Relaxed structures: Fm-3m Li3Sb(100) on F-43m BeSe(100)

5 cells of Li3Sb(100) on 8 of BeSe(100), with [031] along [001]; the film is strained by −0.1% and −0.1% in the plane and +0.2% along its normal. The learned potential PET-MAD placed the film on the substrate, for up to three pairs of terminations. DFT then relaxed up to 6 Å on each side of the interface, with the rest of the substrate held and the rest of the film rigid, and the same atoms of each slab alone.

The interface (56 Be, 105 Li, 35 Sb and 56 Se atoms), relaxed in r2SCAN+rVV10:
252
Lattice="7.291 7.291 0 -7.291 7.291 0 0 0 53.76" pbc="T T F"
Se -1.821 3.479 7.049
Se 1.823 3.814 7.048
Be -1.81 5.47 6.974
Se -5.467 7.125 7.049
Se 1.824 7.125 7.049
Se -1.823 7.46 7.048
Se 5.468 7.46 7.048
Be -5.456 9.116 6.974
Be 1.835 9.116 6.974
Se -1.821 10.77 7.049
Se 1.823 11.105 7.048
Be -1.81 12.761 6.974
Be 0.001 0 8.385
Be -3.644 3.646 8.385
Be 0.001 3.641 8.387
Be 3.647 3.646 8.385
Be -3.645 7.287 8.387
Be 0.001 7.291 8.385
Be 3.646 7.287 8.387
Be 0.001 10.932 8.387
Se 0.007 1.82 9.694
Se -3.639 5.465 9.694
Se -0.006 5.467 9.691
Se 3.652 5.465 9.694
Se -3.651 9.113 9.691
Se 0.007 9.111 9.694
Se 3.64 9.113 9.691
Se -0.006 12.758 9.691
Be -1.823 1.823 10.97
Be 1.823 1.823 10.979
Be -5.468 5.469 10.97
Be -1.822 5.468 10.979
Be 1.823 5.469 10.97
Be 5.469 5.468 10.979
Be -1.823 9.114 10.97
Be 1.824 9.114 10.979
Se -1.823 3.646 12.254
Se 1.823 3.646 12.254
Se -5.468 7.291 12.254
Se -1.823 7.291 12.254
Se 1.823 7.291 12.254
Se 5.468 7.291 12.254
Se -1.823 10.937 12.254
Se 1.823 10.937 12.254
Be 0 0 13.543
Be -3.646 3.646 13.543
Be 0 3.646 13.543
Be 3.645 3.646 13.543
Be -3.645 7.291 13.543
Be 0 7.291 13.543
Be 3.645 7.291 13.543
Be 0 10.937 13.543
Se 0 1.823 14.831
Se -3.646 5.468 14.831
Se 0 5.468 14.831
Se 3.645 5.468 14.831
Se -3.646 9.114 14.831
Se 0 9.114 14.831
Se 3.646 9.114 14.831
Se 0 12.759 14.831
Be -1.823 1.823 16.12
Be 1.823 1.823 16.12
Be -5.468 5.468 16.12
Be -1.823 5.468 16.12
Be 1.823 5.468 16.12
Be 5.468 5.468 16.12
Be -1.823 9.114 16.12
Be 1.823 9.114 16.12
Se -1.823 3.646 17.409
Se 1.823 3.646 17.409
Se -5.468 7.291 17.409
Se -1.823 7.291 17.409
Se 1.823 7.291 17.409
Se 5.468 7.291 17.409
Se -1.823 10.937 17.409
Se 1.823 10.937 17.409
Be 0 0 18.709
Be -3.645 3.645 18.672
Be 0.002 3.6 18.696
Be 3.646 3.645 18.688
Be -3.647 7.288 18.69
Be 0 7.291 18.659
Be 3.647 7.293 18.69
Be -0.002 10.982 18.696
Se 0.001 5.447 19.901
Se 0.002 9.135 19.901
Se 0.008 1.774 20.048
Se -3.654 5.445 19.964
Se 3.651 5.471 19.965
Se -3.649 9.111 19.964
Se 3.656 9.136 19.964
Se -0.008 12.807 20.049
Be -1.791 5.437 21.168
Be 1.789 5.47 21.188
Be -1.788 9.112 21.185
Be 1.793 9.145 21.171
Be -5.428 5.511 21.3
Be 5.411 5.488 21.325
Be -5.41 9.093 21.324
Be 5.432 9.071 21.299
Se -1.723 7.251 22.388
Se 1.724 7.332 22.393
Se 1.873 3.682 22.519
Se -1.872 10.898 22.52
Se -1.762 3.644 22.572
Se 1.773 10.937 22.577
Se -5.306 7.273 22.75
Se 5.308 7.307 22.756
Be 0.092 3.19 23.609
Be -0.087 11.389 23.6
Li -3.62 4.936 23.73
Be 3.343 6.916 23.696
Be -3.342 7.652 23.694
Li 3.653 9.628 23.704
Li -0.001 7.266 24.208
Li 0.005 14.573 24.253
Li 2.24 4.133 24.863
Li -2.204 10.406 24.862
Sb 0.449 2.286 25.839
Li 1.182 9.801 25.802
Sb -0.433 12.27 25.839
Li -1.129 4.785 25.896
Sb 2.356 6.675 25.9
Sb -2.348 7.864 25.899
Li -4.973 6.241 26.013
Li 4.982 8.304 25.999
Sb -3.629 3.628 26.203
Li 4.458 5.631 27.344
Li -4.443 8.916 27.343
Li 0.012 7.286 27.403
Li 1.471 4.378 27.526
Li -1.442 10.166 27.523
Li 0.005 14.568 27.479
Li -1.465 2.899 27.733
Li -2.918 5.814 27.703
Li 2.919 8.735 27.69
Li 1.483 11.632 27.729
Sb -0.679 5.123 29.211
Li 2.282 6.494 29.201
Sb -5.13 6.615 29.206
Sb 5.14 7.93 29.206
Li -2.264 8.056 29.202
Sb 0.695 9.425 29.222
Sb -3.636 10.917 29.212
Li 3.654 10.91 29.198
Li 0.767 2.143 29.304
Li -0.745 12.402 29.304
Li -1.45 2.898 30.846
Li 1.466 4.356 30.846
Li -2.909 5.815 30.846
Li 4.382 5.814 30.846
Li 0.008 7.273 30.846
Li -4.367 8.731 30.846
Li 2.924 8.731 30.846
Li -1.45 10.189 30.846
Li 1.466 11.647 30.846
Li 0.008 14.564 30.846
Sb 0.737 2.169 32.481
Li -0.721 5.085 32.481
Li -5.096 6.544 32.481
Sb 2.195 6.544 32.481
Sb -2.18 8.002 32.481
Li 5.111 8.002 32.481
Li 0.737 9.46 32.481
Li -3.638 10.918 32.481
Sb 3.653 10.918 32.481
Sb -0.721 12.376 32.481
Li -1.45 2.898 34.116
Li 1.466 4.356 34.116
Li -2.909 5.815 34.116
Li 4.382 5.814 34.116
Li 0.008 7.273 34.116
Li -4.367 8.731 34.116
Li 2.924 8.731 34.116
Li -1.45 10.189 34.116
Li 1.466 11.647 34.116
Li 0.008 14.564 34.116
Li 0.737 2.169 35.751
Sb -0.721 5.085 35.751
Sb -5.096 6.544 35.751
Li 2.195 6.544 35.751
Li -2.18 8.002 35.751
Sb 5.111 8.002 35.751
Sb 0.737 9.46 35.751
Sb -3.638 10.918 35.751
Li 3.653 10.918 35.751
Li -0.721 12.376 35.751
Li -1.45 2.898 37.386
Li 1.466 4.356 37.386
Li -2.909 5.815 37.386
Li 4.382 5.814 37.386
Li 0.008 7.273 37.386
Li -4.367 8.731 37.386
Li 2.924 8.731 37.386
Li -1.45 10.189 37.386
Li 1.466 11.647 37.386
Li 0.008 14.564 37.386
Sb 0.737 2.169 39.021
Li -0.721 5.085 39.021
Li -5.096 6.544 39.021
Sb 2.195 6.544 39.021
Sb -2.18 8.002 39.021
Li 5.111 8.002 39.021
Li 0.737 9.46 39.021
Li -3.638 10.918 39.021
Sb 3.653 10.918 39.021
Sb -0.721 12.376 39.021
Li -1.45 2.898 40.656
Li 1.466 4.356 40.656
Li -2.909 5.815 40.656
Li 4.382 5.814 40.656
Li 0.008 7.273 40.656
Li -4.367 8.731 40.656
Li 2.924 8.731 40.656
Li -1.45 10.189 40.656
Li 1.466 11.647 40.656
Li 0.008 14.564 40.656
Sb -0.724 5.087 42.243
Sb -5.099 6.545 42.243
Sb 5.108 8.003 42.243
Sb 0.734 9.461 42.243
Sb -3.641 10.92 42.243
Li 0.742 2.164 42.266
Li 2.2 6.538 42.266
Li -2.174 7.997 42.266
Li 3.658 10.913 42.266
Li -0.716 12.371 42.266
Li 1.463 4.359 43.849
Li -2.912 5.817 43.849
Li 2.921 8.734 43.849
Li -1.454 10.192 43.849
Li 0.005 14.566 43.849
Li -1.445 2.895 43.885
Li 4.388 5.812 43.885
Li 0.014 7.27 43.885
Li -4.361 8.728 43.885
Li 1.472 11.645 43.885
Li -0.739 5.086 45.236
Li -5.114 6.544 45.236
Li 5.094 8.002 45.236
Li 0.719 9.461 45.236
Li -3.655 10.919 45.236
Sb 0.752 2.169 45.541
Sb -3.623 3.627 45.541
Sb 2.21 6.544 45.541
Sb -2.165 8.002 45.541
Sb -0.707 12.376 45.541
Li 1.437 4.37 46.923
Li -2.938 5.828 46.923
Li 7.269 7.286 46.923
Li 2.895 8.745 46.923
Li -1.48 10.203 46.923

The strained slab of Fm-3m Li3Sb(100) alone (105 Li and 35 Sb atoms), relaxed in r2SCAN+rVV10:
140
Lattice="7.291 7.291 0 -7.291 7.291 0 0 0 35.84" pbc="T T F"
Li -3.079 5.705 6.691
Li 0.014 7.267 6.749
Li 3.113 8.833 6.702
Li 0.019 14.56 6.691
Li 1.939 4.085 6.995
Li -1.903 10.45 6.984
Sb 2.261 6.617 7.943
Sb -2.238 7.922 7.935
Sb 0.584 2.114 8.172
Sb 3.654 10.921 8.239
Sb -0.563 12.425 8.171
Li -0.862 4.607 8.309
Li 0.888 9.937 8.305
Li -5.16 6.585 8.465
Li 5.194 7.923 8.468
Li 4.321 5.579 9.549
Li -4.302 8.948 9.55
Li 1.523 4.358 9.745
Li 0.01 7.27 9.664
Li -1.504 10.178 9.74
Li -2.867 5.839 9.792
Li 2.894 8.709 9.793
Li -1.488 2.794 9.942
Li 0.016 14.56 9.903
Li 1.504 11.74 9.95
Li 0.866 2.176 11.362
Li -3.628 3.632 11.418
Sb -0.694 5.087 11.388
Li 2.236 6.531 11.447
Sb -5.035 6.609 11.431
Sb 5.059 7.926 11.43
Sb 0.713 9.449 11.389
Sb -3.635 10.912 11.438
Li -0.846 12.362 11.364
Li -2.205 8.012 11.458
Li -1.447 2.894 13.037
Li 1.469 4.352 13.037
Li -2.905 5.81 13.037
Li 4.386 5.81 13.037
Li 0.011 7.268 13.037
Li -4.363 8.726 13.037
Li 2.928 8.726 13.037
Li -1.447 10.185 13.037
Li 1.469 11.643 13.037
Li 0.011 14.559 13.037
Sb 0.74 2.164 14.673
Li -0.718 5.081 14.673
Li -5.093 6.539 14.673
Sb 2.198 6.539 14.673
Sb -2.176 7.997 14.673
Li 5.115 7.997 14.673
Li 0.74 9.455 14.673
Li -3.634 10.914 14.673
Sb 3.657 10.914 14.673
Sb -0.718 12.372 14.673
Li -1.447 2.894 16.308
Li 1.469 4.352 16.308
Li -2.905 5.81 16.308
Li 4.386 5.81 16.308
Li 0.011 7.268 16.308
Li -4.363 8.726 16.308
Li 2.928 8.726 16.308
Li -1.447 10.185 16.308
Li 1.469 11.643 16.308
Li 0.011 14.559 16.308
Li 0.74 2.164 17.943
Sb -0.718 5.081 17.943
Sb -5.093 6.539 17.943
Li 2.198 6.539 17.943
Li -2.176 7.997 17.943
Sb 5.115 7.997 17.943
Sb 0.74 9.455 17.943
Sb -3.634 10.914 17.943
Li 3.657 10.914 17.943
Li -0.718 12.372 17.943
Li -1.447 2.894 19.578
Li 1.469 4.352 19.578
Li -2.905 5.81 19.578
Li 4.386 5.81 19.578
Li 0.011 7.268 19.578
Li -4.363 8.726 19.578
Li 2.928 8.726 19.578
Li -1.447 10.185 19.578
Li 1.469 11.643 19.578
Li 0.011 14.559 19.578
Sb 0.74 2.164 21.213
Li -0.718 5.081 21.213
Li -5.093 6.539 21.213
Sb 2.198 6.539 21.213
Sb -2.176 7.997 21.213
Li 5.115 7.997 21.213
Li 0.74 9.455 21.213
Li -3.634 10.914 21.213
Sb 3.657 10.914 21.213
Sb -0.718 12.372 21.213
Li -1.447 2.894 22.848
Li 1.469 4.352 22.848
Li -2.905 5.81 22.848
Li 4.386 5.81 22.848
Li 0.011 7.268 22.848
Li -4.363 8.726 22.848
Li 2.928 8.726 22.848
Li -1.447 10.185 22.848
Li 1.469 11.643 22.848
Li 0.011 14.559 22.848
Sb -0.721 5.082 24.434
Sb -5.095 6.54 24.434
Sb 5.112 7.999 24.434
Sb 0.737 9.457 24.434
Sb -3.637 10.915 24.434
Li 0.746 2.159 24.458
Li 2.204 6.534 24.458
Li -2.171 7.992 24.458
Li 3.662 10.908 24.458
Li -0.713 12.367 24.458
Li 1.466 4.354 26.041
Li -2.908 5.813 26.041
Li 2.924 8.729 26.041
Li -1.45 10.187 26.041
Li 0.008 14.562 26.041
Li -1.441 2.891 26.076
Li 4.391 5.807 26.076
Li 0.017 7.265 26.076
Li -4.358 8.724 26.076
Li 1.475 11.64 26.076
Li -0.736 5.081 27.427
Li -5.11 6.54 27.427
Li 5.097 7.998 27.427
Li 0.723 9.456 27.427
Li -3.652 10.914 27.427
Sb 0.755 2.164 27.733
Sb -3.62 3.623 27.733
Sb 2.213 6.539 27.733
Sb -2.161 7.997 27.733
Sb -0.703 12.372 27.733
Li 1.44 4.365 29.114
Li -2.934 5.824 29.114
Li 7.273 7.282 29.114
Li 2.898 8.74 29.114
Li -1.476 10.198 29.114

The interface (56 Be, 105 Li, 35 Sb and 56 Se atoms), relaxed in r2SCAN+rVV10:
252
Lattice="7.291 7.291 0 -7.291 7.291 0 0 0 56" pbc="T T F"
Se -1.826 3.645 6.647
Se -5.472 7.29 6.647
Se 1.819 7.29 6.647
Se -1.826 10.936 6.647
Be -3.177 3.644 8.195
Be -0.479 3.645 8.198
Be -6.823 7.29 8.195
Be -4.125 7.29 8.198
Be 0.468 7.29 8.195
Be 3.166 7.29 8.198
Be -3.177 10.935 8.195
Be -0.479 10.936 8.198
Se 0.001 1.821 9.352
Se -3.645 5.467 9.352
Se -0.004 5.468 9.354
Se 3.646 5.466 9.352
Se -3.649 9.113 9.354
Se 0.001 9.112 9.352
Se 3.642 9.113 9.354
Se -0.004 12.759 9.354
Be 1.821 5.441 10.649
Be -1.824 9.086 10.649
Be 5.467 9.086 10.649
Be 1.821 12.732 10.649
Be 1.821 1.847 10.653
Be -1.825 5.493 10.653
Be 5.466 5.493 10.653
Be 1.821 9.138 10.653
Se -1.822 3.642 11.921
Se 1.824 3.645 11.943
Se -5.468 7.287 11.921
Se -1.822 7.291 11.943
Se 1.823 7.287 11.921
Se 5.469 7.291 11.943
Se -1.822 10.933 11.921
Se 1.824 10.936 11.943
Be 0 0 13.211
Be -3.646 3.646 13.211
Be 0 3.646 13.211
Be 3.645 3.646 13.211
Be -3.645 7.291 13.211
Be 0 7.291 13.211
Be 3.645 7.291 13.211
Be 0 10.937 13.211
Se 0 1.823 14.5
Se -3.646 5.468 14.5
Se 0 5.468 14.5
Se 3.645 5.468 14.5
Se -3.646 9.114 14.5
Se 0 9.114 14.5
Se 3.646 9.114 14.5
Se 0 12.759 14.5
Be -1.823 1.823 15.789
Be 1.823 1.823 15.789
Be -5.468 5.468 15.789
Be -1.823 5.468 15.789
Be 1.823 5.468 15.789
Be 5.468 5.468 15.789
Be -1.823 9.114 15.789
Be 1.823 9.114 15.789
Se -1.823 3.646 17.078
Se 1.823 3.646 17.078
Se -5.468 7.291 17.078
Se -1.823 7.291 17.078
Se 1.823 7.291 17.078
Se 5.468 7.291 17.078
Se -1.823 10.937 17.078
Se 1.823 10.937 17.078
Be 0 0 18.367
Be -3.646 3.646 18.367
Be 0 3.646 18.367
Be 3.645 3.645 18.367
Be -3.645 7.291 18.367
Be 0 7.291 18.367
Be 3.645 7.291 18.367
Be 0 10.937 18.367
Se -0.005 5.467 19.633
Se -3.647 9.11 19.642
Se 3.655 9.114 19.643
Se 0.009 1.814 19.666
Se -3.654 5.46 19.666
Se 3.659 5.48 19.662
Se -0.016 9.117 19.66
Se 0.001 12.764 19.652
Be -1.809 5.448 20.928
Be 1.806 5.485 20.906
Be -5.442 9.098 20.945
Be -1.858 9.11 20.948
Be 1.833 9.122 20.906
Be 5.466 9.106 20.941
Be -1.796 12.782 20.956
Be 1.8 12.755 20.956
Se -1.786 3.622 22.244
Se 1.848 3.663 22.187
Se -1.859 7.253 22.223
Se 1.793 7.316 22.195
Se 1.822 10.916 22.242
Se -1.831 10.957 22.241
Se -5.461 7.277 22.281
Se 5.486 7.32 22.296
Be -3.626 4.087 23.34
Be 3.635 4.181 23.343
Be 3.602 6.844 23.325
Be -0.046 7.774 23.313
Be -0.015 10.416 23.338
Be 0.036 0.552 23.417
Be 0.077 3.19 23.354
Be -3.645 6.702 23.394
Se 3.396 5.519 24.921
Se -0.21 9.097 24.921
Se 0.275 1.912 25.019
Se -3.55 5.35 25.004
Li -1.245 3.214 26.69
Li -4.536 9.205 26.697
Li 1.883 12.101 26.746
Li 4.769 6.109 26.898
Li 0.412 7.654 26.863
Sb -0.46 5.414 28.362
Sb -4.956 6.972 28.447
Li -2.148 8.325 28.374
Sb -3.345 11.207 28.445
Sb 5.299 8.361 28.477
Sb 1.086 9.861 28.485
Li -3.431 3.712 28.598
Li 2.518 6.862 28.637
Li 0.808 2.393 28.661
Li -0.361 12.587 28.661
Li -2.683 6.132 30.01
Li 0.213 7.63 29.994
Li -1.226 3.286 30.088
Li 1.702 4.656 30.06
Li 4.657 6.124 30.076
Li -4.154 9.094 30.075
Li -1.201 10.446 30.096
Li 1.775 12.026 30.105
Li 0.199 0.287 30.153
Li 3.155 9.032 30.203
Li 3.909 3.957 31.622
Li -0.474 5.47 31.626
Li -4.827 6.927 31.636
Li 0.971 9.82 31.628
Sb 0.956 2.503 31.742
Sb -3.388 3.972 31.747
Sb 2.421 6.852 31.729
Sb -1.949 8.311 31.727
Li 5.352 8.361 31.653
Sb -0.481 12.686 31.741
Li 0.245 0.314 33.358
Li -1.214 3.231 33.358
Li 1.703 4.689 33.358
Li -2.672 6.147 33.358
Li 4.619 6.147 33.358
Li 0.245 7.605 33.358
Li -4.13 9.064 33.358
Li 3.161 9.064 33.358
Li -1.213 10.522 33.358
Li 1.703 11.98 33.358
Li 0.974 2.502 34.993
Li -3.401 3.96 34.993
Sb 3.89 3.96 34.993
Sb -0.484 5.418 34.993
Sb -4.859 6.876 34.993
Li 2.432 6.876 34.993
Li -1.943 8.334 34.993
Sb 5.348 8.334 34.993
Sb 0.974 9.793 34.993
Li -0.484 12.709 34.993
Li 0.245 0.314 36.628
Li -1.214 3.231 36.628
Li 1.703 4.689 36.628
Li -2.672 6.147 36.628
Li 4.619 6.147 36.628
Li 0.245 7.605 36.628
Li -4.13 9.064 36.628
Li 3.161 9.064 36.628
Li -1.213 10.522 36.628
Li 1.703 11.98 36.628
Sb 0.974 2.502 38.264
Sb -3.401 3.96 38.264
Li 3.89 3.96 38.264
Li -0.484 5.418 38.264
Li -4.859 6.876 38.264
Sb 2.432 6.876 38.264
Sb -1.943 8.334 38.264
Li 5.348 8.334 38.264
Li 0.974 9.793 38.264
Sb -0.484 12.709 38.264
Li 0.245 0.314 39.898
Li -1.214 3.231 39.898
Li 1.703 4.689 39.898
Li -2.672 6.147 39.898
Li 4.619 6.147 39.898
Li 0.245 7.605 39.898
Li -4.13 9.064 39.898
Li 3.161 9.064 39.898
Li -1.213 10.522 39.898
Li 1.703 11.98 39.898
Li 0.974 2.502 41.533
Li -3.401 3.96 41.533
Sb 3.89 3.96 41.533
Sb -0.484 5.418 41.533
Sb -4.859 6.876 41.533
Li 2.432 6.876 41.533
Li -1.943 8.334 41.533
Sb 5.348 8.334 41.533
Sb 0.974 9.793 41.533
Li -0.484 12.709 41.533
Li 0.245 0.314 43.169
Li -1.214 3.231 43.169
Li 1.703 4.689 43.169
Li -2.672 6.147 43.169
Li 4.619 6.147 43.169
Li 0.245 7.605 43.169
Li -4.13 9.064 43.169
Li 3.161 9.064 43.169
Li -1.213 10.522 43.169
Li 1.703 11.98 43.169
Sb 0.971 2.503 44.755
Sb -3.404 3.961 44.755
Li 3.895 3.955 44.778
Li -0.479 5.413 44.778
Li -4.854 6.871 44.778
Sb 2.429 6.878 44.755
Sb -1.946 8.336 44.755
Li 5.354 8.329 44.778
Li 0.979 9.788 44.778
Sb -0.487 12.71 44.755
Li 0.251 0.312 46.397
Li -1.217 3.234 46.362
Li 1.709 4.686 46.397
Li -2.666 6.144 46.397
Li 4.616 6.15 46.362
Li 0.241 7.608 46.362
Li -4.133 9.066 46.362
Li 3.167 9.061 46.397
Li -1.208 10.519 46.397
Li 1.7 11.983 46.362
Li 0.956 2.502 47.748
Li -3.418 3.96 47.748
Li 2.414 6.877 47.748
Li -1.96 8.335 47.748
Li -0.502 12.71 47.748
Sb 3.905 3.96 48.053
Sb -0.47 5.418 48.053
Sb -4.844 6.876 48.053
Sb 5.363 8.334 48.053
Sb 0.989 9.793 48.053
Li -1.243 3.244 49.435
Li 4.59 6.161 49.435
Li 0.216 7.619 49.435
Li -4.159 9.077 49.435
Li 1.674 11.994 49.435
